Relaxed structures from a DFT study of Al(CH3CH(CH2)CH3)3 adsorbed on Al/Ni-terminated NiAl(110) precovered with 12.2 Al per nm²

They can include metastable forms and reference structures, such as a clean host or a free molecule. Learned potentials proposed many of the starting structures, and made any amorphous part.

A slab (Al77C12H27Ni56), relaxed in rev-vdW-DF2 with the first 56 atoms held:
172
Lattice="14.112 0 0 -4.704 11.6418 0 0 0 27.5" pbc="T T F"
Ni 0 0 6
Ni 7.056 0 6
Al 4.704 0.832 6
Al 11.76 0.832 6
Ni 2.352 1.663 6
Ni 9.408 1.663 6
Al 0 2.495 6
Al 7.056 2.495 6
Ni 4.704 3.326 6
Ni 11.76 3.326 6
Al 2.352 4.158 6
Al 9.408 4.158 6
Ni 0 4.989 6
Ni 7.056 4.989 6
Al -2.352 5.821 6
Al 4.704 5.821 6
Ni 2.352 6.652 6
Ni 9.408 6.652 6
Al 0 7.484 6
Al 7.056 7.484 6
Ni -2.352 8.316 6
Ni 4.704 8.316 6
Al 2.352 9.147 6
Al 9.408 9.147 6
Ni 0 9.979 6
Ni 7.056 9.979 6
Al -2.352 10.81 6
Al 4.704 10.81 6
Ni 3.528 0 8.037
Ni 10.584 0 8.037
Al 1.176 0.832 8.037
Al 8.232 0.832 8.037
Ni 5.88 1.663 8.037
Ni 12.936 1.663 8.037
Al 3.528 2.495 8.037
Al 10.584 2.495 8.037
Ni 1.176 3.326 8.037
Ni 8.232 3.326 8.037
Al -1.176 4.158 8.037
Al 5.88 4.158 8.037
Ni 3.528 4.989 8.037
Ni 10.584 4.989 8.037
Al 1.176 5.821 8.037
Al 8.232 5.821 8.037
Ni -1.176 6.652 8.037
Ni 5.88 6.652 8.037
Al 3.528 7.484 8.037
Al 10.584 7.484 8.037
Ni 1.176 8.316 8.037
Ni 8.232 8.316 8.037
Al -1.176 9.147 8.037
Al 5.88 9.147 8.037
Ni -3.528 9.979 8.037
Ni 3.528 9.979 8.037
Al 1.176 10.81 8.037
Al 8.232 10.81 8.037
Ni 14.107 0.006 10.045
Ni 9.417 1.696 10.002
Ni 11.767 3.327 10.022
Ni -0.007 4.994 10.017
Ni 2.346 6.624 10.008
Ni -2.351 8.313 10.044
Ni 4.7 8.337 10.035
Al 9.394 9.135 10.039
Ni 0.002 9.995 10.05
Al -2.345 10.824 10.041
Ni 2.354 11.618 10.026
Al 11.758 0.829 10.121
Al 4.719 0.855 10.083
Ni 2.367 1.679 10.06
Al 0.009 2.493 10.116
Al 7.041 2.494 10.088
Ni 4.704 3.346 10.099
Al 2.352 4.145 10.112
Al 9.408 4.173 10.106
Ni 7.052 4.971 10.098
Al 4.711 5.819 10.082
Al 11.752 5.827 10.113
Ni 9.392 6.638 10.056
Al 0 7.492 10.12
Al 7.043 7.468 10.071
Al 2.32 9.127 10.082
Ni 7.048 9.967 10.052
Al 4.734 10.832 10.076
Al 8.271 0.828 11.977
Al 10.584 2.496 12.021
Al -1.173 4.161 12.015
Al 1.171 5.827 12.016
Al 3.493 7.488 11.995
Ni -3.54 9.976 12.003
Ni 3.52 9.994 12.015
Ni 3.527 0.001 12.062
Al 1.183 0.842 12.065
Ni 8.184 3.313 12.134
Ni 5.902 6.647 12.144
Al 10.575 7.477 12.056
Ni 8.222 8.313 12.068
Al 5.832 9.121 12.127
Al -1.178 9.155 12.054
Al 1.211 10.844 12.12
Al 8.224 10.81 12.052
Ni 5.862 1.686 12.206
Al 3.552 2.525 12.164
Al 5.881 4.166 12.238
Ni 3.582 5.004 12.158
Al 8.203 5.791 12.161
Ni 12.955 1.641 12.262
Ni 1.221 3.307 12.29
Ni 10.546 5.016 12.277
Ni -1.195 6.682 12.257
Ni 1.148 8.389 12.33
Ni 5.903 11.578 12.33
Al 9.428 9.182 14.085
Al -2.391 10.771 14.086
Al 4.714 0.816 14.239
Al 7.346 1.964 14.185
Al 9.526 3.658 14.242
Al 2.225 4.694 14.242
Al 4.474 6.36 14.197
Al 7.005 7.487 14.242
Al 2.874 8.836 14.187
Al 4.174 11.178 14.232
Al -0.336 3.081 14.33
Al -2.008 5.236 14.329
Al 0.445 6.89 14.341
Al 11.301 1.441 14.35
Al 13.846 0.349 14.461
Al 9.615 6.414 14.527
Al -2.1 7.966 14.458
Al 0.173 9.676 14.508
Al 6.86 10.297 14.487
Al 2.158 1.904 14.568
H 6.331 4.214 15.887
H 2.613 7.439 16.468
H 4.695 4.16 16.556
H 8.543 8.648 16.586
C 5.718 4.533 16.759
Al 5.813 6.557 16.892
H 6.924 2.004 17.044
H 8.335 6.217 17.223
H 4.589 8.762 17.264
C 2.875 7.485 17.55
C 7.653 6.99 17.629
C 8.365 8.345 17.642
H 5.269 1.932 17.695
H 2.963 5.302 17.665
C 4.381 7.746 17.654
H 2.314 9.595 17.684
H 6.583 9.613 17.742
H 10.37 7.489 17.818
C 6.286 2.318 17.887
C 6.266 3.844 18.03
H 0.973 8.468 18.028
H 1.37 5.989 18.067
H 7.311 4.175 18.18
C 2.457 6.146 18.158
C 2.057 8.632 18.154
C 9.745 8.255 18.305
H 10.281 9.217 18.255
C 7.527 9.45 18.284
H 8.075 10.406 18.305
H 7.483 6.69 18.689
H 4.653 7.801 18.732
H 6.67 1.829 18.797
H 4.418 3.904 19.181
H 2.714 6.11 19.23
H 2.26 8.723 19.235
C 5.465 4.233 19.277
H 7.269 9.189 19.324
H 5.452 5.323 19.442
H 9.648 7.976 19.368
H 5.884 3.765 20.18

A slab (Al77C12H27Ni56), relaxed in rev-vdW-DF2 with the first 56 atoms held:
172
Lattice="14.112 0 0 -4.704 11.6418 0 0 0 27.5" pbc="T T F"
Ni 0 0 6
Ni 7.056 0 6
Al 4.704 0.832 6
Al 11.76 0.832 6
Ni 2.352 1.663 6
Ni 9.408 1.663 6
Al 0 2.495 6
Al 7.056 2.495 6
Ni 4.704 3.326 6
Ni 11.76 3.326 6
Al 2.352 4.158 6
Al 9.408 4.158 6
Ni 0 4.989 6
Ni 7.056 4.989 6
Al -2.352 5.821 6
Al 4.704 5.821 6
Ni 2.352 6.652 6
Ni 9.408 6.652 6
Al 0 7.484 6
Al 7.056 7.484 6
Ni -2.352 8.316 6
Ni 4.704 8.316 6
Al 2.352 9.147 6
Al 9.408 9.147 6
Ni 0 9.979 6
Ni 7.056 9.979 6
Al -2.352 10.81 6
Al 4.704 10.81 6
Ni 3.528 0 8.037
Ni 10.584 0 8.037
Al 1.176 0.832 8.037
Al 8.232 0.832 8.037
Ni 5.88 1.663 8.037
Ni 12.936 1.663 8.037
Al 3.528 2.495 8.037
Al 10.584 2.495 8.037
Ni 1.176 3.326 8.037
Ni 8.232 3.326 8.037
Al -1.176 4.158 8.037
Al 5.88 4.158 8.037
Ni 3.528 4.989 8.037
Ni 10.584 4.989 8.037
Al 1.176 5.821 8.037
Al 8.232 5.821 8.037
Ni -1.176 6.652 8.037
Ni 5.88 6.652 8.037
Al 3.528 7.484 8.037
Al 10.584 7.484 8.037
Ni 1.176 8.316 8.037
Ni 8.232 8.316 8.037
Al -1.176 9.147 8.037
Al 5.88 9.147 8.037
Ni -3.528 9.979 8.037
Ni 3.528 9.979 8.037
Al 1.176 10.81 8.037
Al 8.232 10.81 8.037
Ni 9.414 1.68 10
Ni 11.759 3.318 10.013
Ni -0.006 4.989 10.013
Ni 2.373 6.619 9.997
Ni -2.33 8.312 10.043
Ni 4.7 8.316 10.044
Al 9.412 9.136 10.024
Ni 0.014 9.993 10.045
Ni 7.05 9.955 10.044
Al -2.33 10.827 10.039
Ni -4.7 11.64 10.038
Ni 2.358 11.602 10.036
Al 4.72 0.849 10.082
Al 11.757 0.816 10.113
Ni 2.364 1.69 10.063
Al -0.003 2.482 10.095
Al 7.044 2.482 10.088
Ni 4.711 3.343 10.107
Al 2.367 4.151 10.108
Al 9.409 4.169 10.106
Ni 7.054 4.956 10.104
Al 4.724 5.809 10.118
Al 11.749 5.822 10.106
Ni 9.386 6.639 10.053
Al 7.032 7.449 10.089
Al 0.016 7.493 10.114
Al 2.332 9.122 10.095
Al 4.727 10.81 10.095
Al 8.271 0.817 11.981
Al 10.583 2.485 12.014
Al -1.186 4.152 12.001
Al 1.174 5.841 11.978
Al 3.496 7.47 12.006
Al 10.589 7.474 12.049
Ni 8.259 8.318 12.016
Ni -3.509 9.98 11.992
Al 8.239 10.796 12.041
Ni 3.526 0.007 12.078
Al 1.181 0.835 12.06
Ni 8.195 3.309 12.136
Al -1.146 9.146 12.054
Al 5.859 9.115 12.116
Ni 3.539 9.94 12.093
Al 1.213 10.833 12.117
Ni 5.855 1.664 12.192
Al 3.542 2.526 12.176
Ni 1.174 3.291 12.178
Al 5.89 4.14 12.235
Al 8.212 5.79 12.159
Ni -1.195 6.668 12.229
Ni 12.941 1.623 12.254
Ni 3.586 5.004 12.255
Ni 10.546 5.009 12.296
Ni 5.895 6.628 12.304
Ni 5.922 11.573 12.31
Ni 1.192 8.385 12.418
Al 2.059 4.572 14.148
Al 9.457 9.177 14.063
Al -2.37 10.743 14.087
Al 7.344 1.942 14.195
Al 9.532 3.634 14.24
Al 7.141 7.577 14.184
Al 4.188 11.172 14.211
Al 4.741 0.805 14.254
Al -0.343 3.032 14.292
Al -1.982 5.219 14.333
Al 4.475 6.251 14.251
Al 0.438 6.853 14.316
Al 2.925 8.756 14.282
Al 13.856 0.324 14.449
Al 11.297 1.433 14.352
Al 9.657 6.411 14.533
Al -2.074 7.947 14.453
Al 0.193 9.65 14.507
Al 6.886 10.316 14.496
Al 2.163 1.846 14.591
H 5.176 4.625 15.469
C 4.645 5.261 16.224
H 3.696 4.715 16.371
H 7.416 4.8 16.52
Al 3.677 7.275 16.627
H 5.404 9.172 16.743
H 7.09 6.507 16.894
H 1.153 7.248 16.94
H 1.776 5.639 17.227
H 5.768 2.966 17.305
C 6.97 5.478 17.268
H 3.547 10.981 17.281
C 5.508 5.122 17.507
C 1.953 6.704 17.483
C 4.947 8.534 17.525
H 2.382 9.693 17.643
C 5.381 3.69 18.043
H 5.788 7.968 17.964
C 3.192 10.304 18.077
H 7.555 5.386 18.197
H 4.332 3.43 18.251
H 5.115 5.798 18.287
H 5.851 11.011 18.445
C 4.345 9.448 18.61
H -0.464 7.104 18.746
H 2.753 10.925 18.873
H 5.957 3.569 18.974
C 1.698 6.892 18.991
H 0.071 5.446 19.104
H 1.826 7.961 19.241
C 5.427 10.349 19.219
C 0.252 6.51 19.334
H 3.947 8.812 19.423
H 2.63 5.015 19.587
H 6.251 9.753 19.639
H 3.714 6.424 19.712
C 2.675 6.086 19.849
H 5.02 10.984 20.023
H 0.033 6.668 20.402
H 2.437 6.178 20.919

A slab (Al77C12H27Ni56), relaxed in rev-vdW-DF2 with the first 56 atoms held:
172
Lattice="14.112 0 0 -4.704 11.6418 0 0 0 27.5" pbc="T T F"
Ni 0 0 6
Ni 7.056 0 6
Al 4.704 0.832 6
Al 11.76 0.832 6
Ni 2.352 1.663 6
Ni 9.408 1.663 6
Al 0 2.495 6
Al 7.056 2.495 6
Ni 4.704 3.326 6
Ni 11.76 3.326 6
Al 2.352 4.158 6
Al 9.408 4.158 6
Ni 0 4.989 6
Ni 7.056 4.989 6
Al -2.352 5.821 6
Al 4.704 5.821 6
Ni 2.352 6.652 6
Ni 9.408 6.652 6
Al 0 7.484 6
Al 7.056 7.484 6
Ni -2.352 8.316 6
Ni 4.704 8.316 6
Al 2.352 9.147 6
Al 9.408 9.147 6
Ni 0 9.979 6
Ni 7.056 9.979 6
Al -2.352 10.81 6
Al 4.704 10.81 6
Ni 3.528 0 8.037
Ni 10.584 0 8.037
Al 1.176 0.832 8.037
Al 8.232 0.832 8.037
Ni 5.88 1.663 8.037
Ni 12.936 1.663 8.037
Al 3.528 2.495 8.037
Al 10.584 2.495 8.037
Ni 1.176 3.326 8.037
Ni 8.232 3.326 8.037
Al -1.176 4.158 8.037
Al 5.88 4.158 8.037
Ni 3.528 4.989 8.037
Ni 10.584 4.989 8.037
Al 1.176 5.821 8.037
Al 8.232 5.821 8.037
Ni -1.176 6.652 8.037
Ni 5.88 6.652 8.037
Al 3.528 7.484 8.037
Al 10.584 7.484 8.037
Ni 1.176 8.316 8.037
Ni 8.232 8.316 8.037
Al -1.176 9.147 8.037
Al 5.88 9.147 8.037
Ni -3.528 9.979 8.037
Ni 3.528 9.979 8.037
Al 1.176 10.81 8.037
Al 8.232 10.81 8.037
Ni -0.004 0.009 10.038
Ni 9.414 1.691 9.999
Ni 11.76 3.314 10.016
Ni -0.018 4.997 10.024
Ni 2.366 6.622 10.027
Ni 9.377 6.642 10.05
Ni -2.342 8.304 10.044
Al 9.412 9.145 10.012
Ni 7.054 9.964 10.038
Al -2.332 10.825 10.032
Ni 2.367 11.616 10.036
Al 11.754 0.824 10.123
Al 4.721 0.853 10.077
Ni 2.365 1.684 10.06
Al 0.003 2.493 10.111
Al 7.044 2.493 10.086
Ni 4.703 3.352 10.102
Al 2.347 4.146 10.106
Al 9.404 4.172 10.111
Ni 7.054 4.964 10.093
Al 4.723 5.82 10.104
Al 11.735 5.817 10.103
Al 0.007 7.494 10.107
Al 7.029 7.456 10.083
Ni 4.706 8.32 10.063
Al 2.34 9.13 10.078
Ni 0.022 9.993 10.062
Al 4.734 10.823 10.091
Al 1.175 0.828 12.047
Al 8.275 0.832 11.985
Al 10.575 2.493 12.02
Al -1.198 4.156 12.011
Al 1.155 5.832 12.002
Al 3.5 7.472 12.045
Ni 8.265 8.343 11.983
Ni -3.515 9.976 11.982
Al 8.227 10.813 12.045
Ni 8.176 3.323 12.146
Al 10.565 7.472 12.05
Al -1.164 9.147 12.053
Al 5.856 9.144 12.112
Ni 3.528 9.959 12.058
Al 1.222 10.862 12.129
Ni -1.178 11.64 12.062
Ni 5.859 1.688 12.177
Al 3.548 2.529 12.16
Al 5.872 4.167 12.226
Ni 3.564 5.006 12.163
Al 8.187 5.805 12.156
Ni -1.227 6.676 12.193
Ni 12.947 1.646 12.268
Ni 1.198 3.288 12.284
Ni 10.512 5.014 12.308
Ni 5.872 6.657 12.291
Ni 1.178 8.419 12.266
Ni 5.903 11.584 12.375
Al 7.153 7.644 14.126
Al 9.442 9.208 14.052
Al -2.39 10.776 14.075
Al 4.711 0.86 14.244
Al 7.32 1.948 14.197
Al 9.512 3.647 14.247
Al 2.078 4.664 14.182
Al 0.395 6.977 14.242
Al 4.136 11.162 14.231
Al -0.375 3.078 14.335
Al -1.998 5.268 14.316
Al 4.44 6.163 14.288
Al 2.876 8.768 14.261
Al 11.289 1.466 14.37
Al 13.845 0.365 14.45
Al 2.125 1.87 14.507
Al 9.621 6.42 14.547
Al -2.122 7.992 14.456
Al 0.179 9.714 14.505
Al 6.868 10.35 14.515
H 6.255 5.261 15.31
H 5.2 4.036 15.9
C 5.363 5.133 15.963
Al 3.151 5.087 16.617
H 2.233 7.488 16.797
H 7.168 7.178 16.91
H 2.347 2.718 17.002
H 5.469 7.674 17.095
H 7.841 4.719 17.188
H -0.211 6.488 17.189
H 4.058 2.777 17.367
C 5.831 5.529 17.387
C 6.244 6.996 17.485
C 3.102 3.307 17.561
H 0.464 4.893 17.582
C 2.574 6.757 17.556
H 6.657 3.546 17.811
C 6.963 4.603 17.845
C 0.222 5.883 18.005
H 3.443 7.235 18.043
H 5 5.381 18.103
H 0.652 8.597 18.404
H 6.449 7.274 18.53
C 1.449 6.581 18.596
H 1.807 1.222 18.811
H -0.565 5.737 18.763
H 7.271 4.839 18.876
C 2.756 3.177 19.058
H 1.787 3.677 19.238
C 1.047 7.936 19.194
H 3.525 1.148 19.266
C 2.583 1.698 19.43
H 1.83 5.954 19.423
H 1.911 8.441 19.651
H 4.796 3.39 19.795
H 3.87 4.914 19.809
C 3.799 3.827 19.971
H 0.267 7.824 19.964
H 2.3 1.578 20.488
H 3.547 3.668 21.031

A slab (Al77C12H27Ni56), relaxed in rev-vdW-DF2 with the first 56 atoms held:
172
Lattice="14.112 0 0 -4.704 11.6418 0 0 0 27.5" pbc="T T F"
Ni 0 0 6
Ni 7.056 0 6
Al 4.704 0.832 6
Al 11.76 0.832 6
Ni 2.352 1.663 6
Ni 9.408 1.663 6
Al 0 2.495 6
Al 7.056 2.495 6
Ni 4.704 3.326 6
Ni 11.76 3.326 6
Al 2.352 4.158 6
Al 9.408 4.158 6
Ni 0 4.989 6
Ni 7.056 4.989 6
Al -2.352 5.821 6
Al 4.704 5.821 6
Ni 2.352 6.652 6
Ni 9.408 6.652 6
Al 0 7.484 6
Al 7.056 7.484 6
Ni -2.352 8.316 6
Ni 4.704 8.316 6
Al 2.352 9.147 6
Al 9.408 9.147 6
Ni 0 9.979 6
Ni 7.056 9.979 6
Al -2.352 10.81 6
Al 4.704 10.81 6
Ni 3.528 0 8.037
Ni 10.584 0 8.037
Al 1.176 0.832 8.037
Al 8.232 0.832 8.037
Ni 5.88 1.663 8.037
Ni 12.936 1.663 8.037
Al 3.528 2.495 8.037
Al 10.584 2.495 8.037
Ni 1.176 3.326 8.037
Ni 8.232 3.326 8.037
Al -1.176 4.158 8.037
Al 5.88 4.158 8.037
Ni 3.528 4.989 8.037
Ni 10.584 4.989 8.037
Al 1.176 5.821 8.037
Al 8.232 5.821 8.037
Ni -1.176 6.652 8.037
Ni 5.88 6.652 8.037
Al 3.528 7.484 8.037
Al 10.584 7.484 8.037
Ni 1.176 8.316 8.037
Ni 8.232 8.316 8.037
Al -1.176 9.147 8.037
Al 5.88 9.147 8.037
Ni -3.528 9.979 8.037
Ni 3.528 9.979 8.037
Al 1.176 10.81 8.037
Al 8.232 10.81 8.037
Ni 0.001 0.002 10.043
Ni 9.415 1.69 10.01
Ni 11.766 3.322 10.016
Ni -0.008 4.99 10.019
Ni 2.347 6.617 9.999
Ni -2.344 8.311 10.047
Ni 4.702 8.336 10.025
Al 9.402 9.133 10.04
Ni 0.007 9.995 10.05
Ni 7.054 9.961 10.049
Al -2.337 10.824 10.041
Ni 2.354 11.621 10.036
Al 4.716 0.848 10.073
Al 11.761 0.823 10.119
Ni 2.367 1.678 10.058
Al 0.007 2.489 10.111
Al 7.049 2.496 10.083
Ni 4.709 3.342 10.098
Al 2.352 4.142 10.105
Al 9.408 4.17 10.112
Ni 7.057 4.967 10.098
Al 4.721 5.819 10.09
Al 11.75 5.824 10.114
Ni 9.392 6.636 10.06
Al 0.004 7.49 10.121
Al 7.04 7.459 10.084
Al 2.321 9.125 10.078
Al 4.735 10.828 10.081
Al 8.268 0.825 11.994
Al 10.591 2.489 12.016
Al -1.179 4.156 12.013
Al 1.171 5.826 12.013
Al 3.488 7.486 11.975
Ni -3.517 9.98 12.003
Ni 3.536 9.96 12.018
Ni 3.539 0.004 12.076
Al 1.186 0.838 12.057
Ni 5.86 1.667 12.145
Ni 3.571 5.001 12.138
Al 10.575 7.474 12.064
Ni 8.233 8.313 12.059
Al 5.846 9.112 12.118
Al -1.164 9.15 12.055
Al 1.224 10.838 12.129
Al 8.236 10.802 12.053
Al 3.558 2.526 12.163
Ni 8.181 3.31 12.161
Al 5.879 4.149 12.235
Al 8.207 5.789 12.165
Ni 5.896 6.628 12.217
Ni 12.955 1.633 12.257
Ni 1.21 3.3 12.265
Ni 10.541 5.01 12.29
Ni -1.2 6.678 12.256
Ni 5.911 11.569 12.325
Ni 1.159 8.382 12.352
Al 9.446 9.184 14.084
Al -2.375 10.773 14.088
Al 7.302 1.951 14.194
Al 9.546 3.621 14.243
Al 2.198 4.663 14.227
Al 4.412 6.328 14.184
Al 7.049 7.508 14.236
Al 2.889 8.775 14.237
Al 4.195 11.117 14.182
Al 4.765 0.845 14.256
Al 11.315 1.424 14.342
Al -0.343 3.075 14.324
Al -2.012 5.238 14.327
Al 0.451 6.881 14.347
Al 13.863 0.347 14.458
Al 2.152 1.9 14.53
Al -2.09 7.969 14.462
Al 0.193 9.674 14.496
Al 6.887 10.283 14.508
Al 9.601 6.408 14.568
H 4.848 4.134 15.624
H 6.609 4.366 15.587
C 5.762 4.116 16.26
H 8.934 0.611 16.463
H -1.348 11.522 16.665
Al 5.926 2.163 16.837
H 5.599 6.206 16.791
H 2.507 10.684 17.221
H 3.474 2.341 17.308
C 5.661 5.23 17.327
C 8.667 0.631 17.546
H 3.492 5.066 17.549
H 8.242 2.738 17.584
H 7.825 5.383 17.592
C 3.489 0.219 17.714
C 4.186 1.584 17.692
H 1.468 1.058 17.787
C 7.691 1.792 17.75
H 4.094 10.103 17.769
H 0.576 10.634 17.937
C 3.356 10.914 17.884
H 10.446 1.805 18.028
H 10.702 0.04 18.098
C 4.396 5.122 18.178
C 6.911 5.308 18.204
C 2.086 0.319 18.325
C 9.979 0.847 18.307
H -3.142 10.991 18.293
H -0.925 9.825 18.448
C -0.394 10.79 18.428
H 4.376 1.881 18.748
H 7.395 1.806 18.823
H 4.417 4.223 18.814
H 7.008 4.414 18.841
H 4.293 5.997 18.839
H 6.872 6.187 18.866
H 2.99 10.896 18.924
H 2.141 0.64 19.378
H 9.799 0.865 19.395
H -0.194 11.085 19.473
